Relaxed structures from a DFT study of the asymmetric 48.9° grain boundary (1 -4 0)/(-10 -2 7) (Σ51) in L12 Al3Li

They can include metastable forms and reference structures, such as a clean host or a free molecule. Learned potentials proposed many of the starting structures, and made any amorphous part.

A form of the boundary (276 Al and 92 Li atoms), relaxed in r2SCAN:
368
Lattice="12.0028 0 -0.003 0 16.4963 0.0013 1.1151 -1.0899 30.6625" pbc="T T T"
Al 6.001 0 0
Al 10.008 0.012 -0.003
Al 0 8.248 0
Al 7.982 8.247 0
Al 4.013 8.252 0
Al 1.988 16.486 0.003
Li 3.972 1.934 0.479
Li 8.023 1.938 0.492
Li 12.004 1.939 0.492
Al 2.005 10.177 0.478
Al 6.003 10.18 0.467
Al 9.99 10.186 0.48
Al 7.992 12.12 0.949
Al 12.001 12.116 0.95
Al 1.991 3.877 0.985
Al 5.999 3.87 0.959
Al 10.013 3.878 0.983
Al 4.002 12.115 0.956
Al 6.009 14.071 1.449
Li 3.986 5.834 1.471
Li 8.003 5.827 1.464
Li 12.013 5.814 1.454
Al 2.003 14.072 1.459
Al 9.997 14.074 1.479
Al 10.002 7.75 1.932
Al 4.006 16.011 1.933
Al 8.014 16.024 1.946
Al 2.013 7.772 1.953
Al 5.992 7.77 1.956
Al 11.992 16.009 1.965
Al 5.993 1.449 2.413
Li 7.974 9.681 2.425
Li 11.985 9.673 2.397
Al 1.974 1.458 2.469
Al 10.025 1.456 2.498
Li 4.023 9.701 2.456
Al 3.977 3.387 2.918
Al 8.006 3.384 2.9
Al 12.011 3.383 2.933
Al 2.028 11.605 2.877
Al 6.009 11.618 2.896
Al 9.959 11.615 2.892
Li 11.99 13.535 3.31
Li 4.028 13.564 3.325
Al 2.004 5.342 3.408
Al 5.986 5.322 3.35
Al 10.028 5.327 3.389
Li 8.007 13.596 3.356
Al 3.942 7.31 3.938
Al 8.019 7.275 3.899
Al 12.026 7.276 3.861
Al 2.021 15.525 3.877
Al 6.034 15.532 3.872
Al 9.944 15.575 3.942
Li 3.931 0.958 4.358
Li 8.024 1.021 4.412
Al 9.933 9.216 4.377
Al 2.049 9.258 4.4
Al 6.01 9.263 4.447
Li 12.005 1.019 4.511
Al 11.985 11.138 4.743
Al 5.978 2.896 4.772
Al 8.011 11.135 4.891
Al 4.019 11.186 4.922
Al 2.004 2.915 4.956
Al 10.027 2.912 4.96
Li 12.074 4.847 5.249
Li 8.03 4.856 5.219
Al 2.036 13.109 5.201
Al 6.074 13.131 5.215
Li 3.9 4.905 5.324
Li 9.895 13.16 5.334
Al 5.982 6.785 5.606
Al 12.013 14.988 5.563
Al 10.081 6.779 5.743
Al 4.075 14.931 5.752
Al 1.977 6.885 5.944
Al 7.991 15.178 5.96
Al 5.871 0.566 6.141
Al 11.951 8.797 6.153
Li 7.946 8.561 6.549
Li 1.996 0.281 6.629
Li 4.09 8.768 6.711
Al 10.035 10.759 6.735
Al 4.033 2.549 6.771
Al 7.983 2.641 6.815
Al 2.005 10.855 6.782
Al 6.029 10.856 6.903
Al 10.005 0.704 7.022
Al 11.997 2.639 6.982
Al 5.984 4.401 6.99
Al 11.98 12.689 6.978
Al 7.952 12.779 7.337
Al 1.869 4.567 7.439
Al 11.081 5.243 7.69
Al 5.173 13.433 7.711
Li 2.32 13.752 8.008
Li 8.269 5.449 8.1
Al 11.893 15.371 8.098
Al 7.433 0.345 8.199
Al 5.888 7.001 8.165
Al 1.425 8.573 8.274
Li 4.486 -0.056 8.518
Al 3.235 6.655 8.636
Li 10.501 8.21 8.611
Al 2.257 2.116 8.662
Al 8.342 10.299 8.689
Li 9.296 14.93 8.653
Al 9.874 3.159 8.824
Al 3.919 11.372 8.759
Al 5.837 9.548 9.348
Li 11.792 1.32 9.415
Al 5.165 4.736 9.405
Al 11.204 13.046 9.44
Al 7.183 2.845 9.516
Li 1.195 11.129 9.504
Al 6.697 14.495 9.542
Al 0.645 6.253 9.566
Al 7.912 7.73 9.79
Al 1.886 16.022 9.797
Al 8.572 12.58 10.079
Al 9.217 0.885 10.191
Li 2.553 4.351 10.152
Al 9.955 5.741 10.244
Al 3.25 9.118 10.203
Li 3.943 14.003 10.266
Al 4.51 2.336 10.438
Al 10.511 10.61 10.488
Al 5.893 12.037 10.746
Al 11.234 15.476 10.733
Al 11.881 3.804 10.793
Li 5.208 7.205 10.761
Li 6.528 0.453 10.896
Al 0.534 8.716 10.892
Al 7.251 5.27 11.074
Al 1.257 13.565 11.125
Al 1.857 1.89 11.32
Li 7.855 10.129 11.337
Al 2.559 6.752 11.5
Al 3.218 11.586 11.549
Al 8.57 14.991 11.507
Li 9.202 3.333 11.573
Al 3.887 -0.051 11.708
Al 9.905 8.18 11.713
Al 4.556 4.778 12.023
Li 10.548 13.058 12.043
Al 5.211 9.651 12.128
Al 11.205 1.41 12.154
Al 5.889 14.507 12.223
Li 11.893 6.262 12.252
Al 6.549 2.854 12.397
Al 0.559 11.113 12.391
Al 7.243 7.692 12.551
Li 1.234 15.973 12.588
Al 1.864 4.325 12.799
Al 7.868 12.559 12.765
Al 8.533 0.921 12.901
Li 2.543 9.178 12.911
Al 9.23 5.765 13.031
Al 3.236 14.012 13.048
Li 3.871 2.364 13.224
Al 9.892 10.621 13.21
Al 4.553 7.226 13.443
Al 10.549 15.48 13.448
Al 11.209 3.829 13.546
Li 5.224 12.08 13.534
Al 5.88 0.434 13.684
Al 11.896 8.683 13.69
Li 6.571 5.289 13.873
Al 0.573 13.533 13.86
Al 7.22 10.127 14.043
Al 1.202 1.884 14.061
Al 1.882 6.738 14.226
Li 7.873 14.981 14.222
Al 2.569 11.587 14.342
Al 8.545 3.344 14.355
Al 3.219 -0.061 14.49
Li 9.224 8.186 14.484
Al 3.877 4.803 14.717
Al 9.884 13.04 14.707
Li 10.544 1.411 14.877
Al 4.558 9.651 14.863
Al 11.22 6.25 14.997
Al 5.224 14.495 15.001
Al 5.891 2.862 15.143
Li 11.908 11.104 15.145
Al 12.557 -0.544 15.328
Al 6.555 7.704 15.331
Li 1.202 4.305 15.518
Al 7.219 12.547 15.52
Al 7.887 0.913 15.662
Al 1.891 9.159 15.666
Al 8.552 5.758 15.8
Li 2.566 13.998 15.785
Al 9.233 10.606 15.946
Al 3.226 2.369 15.956
Li 3.886 7.223 16.179
Al 9.892 15.47 16.173
Al 10.541 3.822 16.321
Al 4.565 12.065 16.308
Li 5.237 0.428 16.44
Al 11.228 8.671 16.437
Al 5.89 5.282 16.62
Al 11.908 13.525 16.602
Al 12.537 1.876 16.803
Li 6.54 10.12 16.79
Al 1.215 6.726 16.973
Al 7.231 14.975 16.979
Li 7.887 3.329 17.129
Al 1.901 11.58 17.116
Al 2.561 -0.071 17.215
Al 8.558 8.183 17.22
Li 9.24 13.045 17.439
Al 3.218 4.788 17.453
Al 9.875 1.396 17.615
Al 3.881 9.644 17.632
Li 10.568 6.231 17.752
Al 4.577 14.488 17.761
Al 5.242 2.849 17.898
Al 11.246 11.084 17.864
Li 11.876 -0.564 18.075
Al 5.868 7.716 18.112
Al 12.552 4.296 18.272
Al 6.561 12.555 18.265
Al 7.221 0.902 18.44
Li 1.218 9.146 18.411
Al 7.899 5.757 18.535
Al 1.906 13.999 18.509
Li 2.562 2.351 18.62
Al 8.555 10.631 18.639
Al 3.206 7.228 18.95
Al 9.224 15.46 18.955
Al 9.893 3.822 19.113
Li 3.908 12.076 19.09
Al 4.54 0.418 19.156
Al 10.552 8.656 19.163
Li 5.256 5.28 19.326
Al 11.254 13.519 19.343
Al 11.854 1.844 19.538
Al 5.86 10.139 19.589
Al 12.576 6.693 19.77
Li 6.582 14.956 19.767
Al 1.876 -0.067 19.929
Al 7.217 3.372 19.917
Li 7.902 8.204 19.901
Al 1.229 11.605 19.87
Al 2.599 4.799 20.175
Al 8.6 13.073 20.225
Li 9.167 1.406 20.397
Al 3.155 9.667 20.419
Al 9.86 6.291 20.46
Li 10.557 11.058 20.511
Al 3.893 14.524 20.472
Al 4.538 2.829 20.584
Al 11.224 -0.613 20.866
Al 5.198 7.679 20.872
Al 6.413 0.913 21.121
Al 12.465 9.156 21.096
Al 5.927 12.563 21.147
Al 1.906 2.363 21.223
Li 11.915 4.28 21.159
Li 1.318 14.089 21.248
Al 7.273 5.86 21.314
Al 7.945 10.673 21.257
Al 3.236 12.25 21.839
Al 9.191 4.037 21.904
Li 3.814 0.479 22.01
Al 4.769 5.11 21.974
Al 9.875 8.754 22.027
Al 10.854 13.293 22.001
Li 2.61 7.199 22.052
Li 8.624 15.465 22.145
Al 11.685 6.836 22.389
Al 7.222 8.408 22.498
Al 5.677 15.064 22.464
Al 1.217 0.038 22.565
Li 4.842 9.959 22.563
Li 10.79 1.657 22.655
Al 7.937 1.976 22.952
Al 2.029 10.166 22.973
Al 11.241 10.841 23.224
Al 5.158 2.63 23.326
Al 3.106 14.705 23.641
Al 1.13 2.719 23.684
Al 7.127 11.008 23.673
Al 1.113 12.77 23.681
Al 7.082 4.552 23.76
Al 5.127 12.768 23.848
Al 11.106 4.554 23.881
Al 3.075 4.65 23.928
Al 9.077 12.86 23.892
Li 9.02 6.641 23.952
Li 11.114 15.128 24.034
Li 5.164 6.848 24.113
Al 1.159 6.612 24.51
Al 7.239 14.843 24.522
Al 5.119 0.231 24.703
Al 11.133 8.524 24.719
Al 9.035 0.478 24.911
Al 3.03 8.63 24.92
Al 1.098 0.421 25.1
Al 7.129 8.624 25.057
Li 3.216 2.249 25.328
Li 9.211 10.504 25.339
Al 7.036 2.278 25.447
Li 1.036 10.562 25.414
Li 5.08 10.553 25.444
Al 11.075 2.3 25.462
Al 9.092 4.223 25.741
Al 3.083 12.497 25.703
Al 11.106 12.494 25.707
Al 5.1 4.274 25.771
Al 1.125 4.271 25.92
Al 7.133 12.513 25.89
Al 7.101 6.146 26.216
Li 1.105 14.39 26.152
Al 3.177 6.193 26.286
Al 11.061 6.151 26.263
Li 5.086 14.388 26.25
Li 9.18 14.45 26.305
Al 3.167 -0.166 26.721
Al 9.168 8.099 26.724
Al 7.076 -0.123 26.791
Al 11.089 -0.116 26.786
Al 1.085 8.132 26.802
Al 5.092 8.134 26.763
Li 5.104 1.813 27.307
Li 9.082 1.845 27.338
Al 3.082 10.082 27.273
Al 7.124 10.087 27.313
Al 11.106 10.067 27.255
Li 1.121 1.874 27.353
Al 1.099 12.025 27.73
Al 9.134 12.022 27.745
Al 3.151 3.793 27.771
Al 7.101 3.791 27.767
Al 11.082 3.804 27.786
Al 5.105 12.025 27.763
Li 5.136 5.728 28.237
Li 9.088 5.708 28.207
Al 3.085 13.953 28.164
Al 11.136 13.951 28.194
Li 1.126 5.736 28.266
Al 7.118 13.96 28.25
Al 1.118 -0.6 28.698
Al 5.096 -0.615 28.717
Al 9.104 -0.602 28.73
Al 7.118 7.639 28.706
Al 11.097 7.637 28.71
Al 3.108 7.659 28.731
Al 3.114 1.335 29.183
Al 7.101 1.338 29.214
Al 11.108 1.337 29.204
Li 1.097 9.595 29.209
Li 5.108 9.582 29.199
Li 9.124 9.575 29.191
Al 1.109 3.293 29.713
Al 5.118 3.289 29.714
Al 9.108 3.294 29.707
Al 3.097 11.53 29.68
Al 7.112 11.539 29.704
Al 11.119 11.532 29.678
Al 3.121 5.223 30.183
Al 7.108 5.229 30.196
Al 11.105 5.232 30.185
Li 1.107 13.47 30.171
Li 5.087 13.471 30.171
Li 9.138 13.475 30.184
